Relaxed surfaces of BiInTa2O8 (P2/c)

Miller indices refer to the conventional cell with roughly a = 10.2 Å, b = 5.5 Å, c = 5.3 Å, beta = 96.0°. A slab's termination, or an adsorbate's site, needn't be the most stable one. Unless it was free, the lattice is the bulk crystal's, which may come from another functional.

A (21-1) slab (8 Bi, 8 In, 64 O and 16 Ta atoms), relaxed in r2SCAN:
96
Lattice="7.8069 0 0 1.1131 12.4301 0 0 0 26.9289" pbc="T T F"
O 4.293 1.639 7.32
O 2.075 3.494 7.517
O 7.664 7.42 7.842
O 6.416 9.834 7.888
O 7.089 4.3 7.965
O 3.584 10.174 8.011
O 7.785 1.512 8.436
Ta 3.736 2.983 8.428
O 4.289 4.863 8.494
In 6.177 6.066 8.513
O 4.657 7.587 8.618
O 8.766 10.841 8.58
Bi 2.674 12.071 8.606
Bi 5.775 0.334 8.651
Ta 0.602 3.292 8.745
Ta 8.047 8.984 8.769
Ta 4.941 9.481 9.007
In 2.928 6.399 9.163
O 1.851 8.204 9.553
O 5.158 2.155 9.673
O 2.418 2.4 9.693
O 1.316 5.167 9.721
O 5.288 11.434 9.813
O 6.81 8.853 10.171
O 6.34 5.873 10.622
O 7.816 3.325 10.672
O 2.812 12.051 10.793
O 4.135 9.504 10.899
O 6.796 0.083 10.965
O 3.594 6.529 11.186
Ta 8.197 5.228 11.5
Bi 6.057 2.213 11.687
In 2.553 8.343 11.709
Ta 4.677 11.366 11.703
O 4.352 3.84 11.76
O 0.743 7.054 11.909
O 1.078 9.907 11.876
O 4.087 0.721 11.998
Bi 2.477 2.372 12.015
Ta 4.99 5.589 12.093
Ta 1.355 11.762 12.148
In 7.111 8.624 12.227
O 6.067 10.485 12.636
O 1.672 4.461 12.653
O 6.745 4.768 12.759
O 0.599 1.245 12.955
O 5.551 7.447 12.98
O 3.23 11.21 13.081
O 2.806 8.075 13.848
O 8.292 11.838 13.949
O 4.324 5.611 13.974
O 5.985 2.087 14.17
O 3.251 2.395 14.276
O 7.775 8.8 14.292
In 6.732 10.661 14.702
Ta 7.739 1.266 14.836
Ta 4.681 7.523 14.781
Bi 2.446 4.483 14.914
O 0.836 6.134 14.931
O 5.293 12.231 15.02
O 4.958 9.379 15.053
O 0.571 3.015 15.169
Bi 6.673 4.642 15.242
Ta 1.359 7.919 15.226
In 3.483 10.942 15.22
Ta 4.533 1.627 15.429
O 1.328 0.326 15.743
O 5.933 6.772 15.964
O 1.901 9.781 16.03
O 3.224 7.235 16.136
O 6.389 0.982 16.307
O 4.913 3.53 16.257
O 7.032 10.432 16.758
O 0.748 7.851 17.116
O 3.607 1.688 17.208
O 2.504 4.455 17.236
O 7.571 4.7 17.256
O 4.185 11.081 17.376
In 1.995 0.456 17.766
Ta 1.095 9.804 17.921
Ta 4.32 3.563 18.184
Ta 5.796 10.301 18.16
Bi 6.955 6.521 18.278
Bi 3.362 7.214 18.323
O 5.076 8.444 18.349
O 1.379 11.698 18.311
In 6.552 0.789 18.416
O 0.634 1.992 18.435
Ta 1.187 3.872 18.501
O 4.945 5.343 18.493
O 2.452 9.111 18.918
O 5.641 2.555 18.964
O 7.427 9.451 19.041
O 6.179 11.865 19.087
O 2.848 3.361 19.412
O 0.63 5.216 19.609
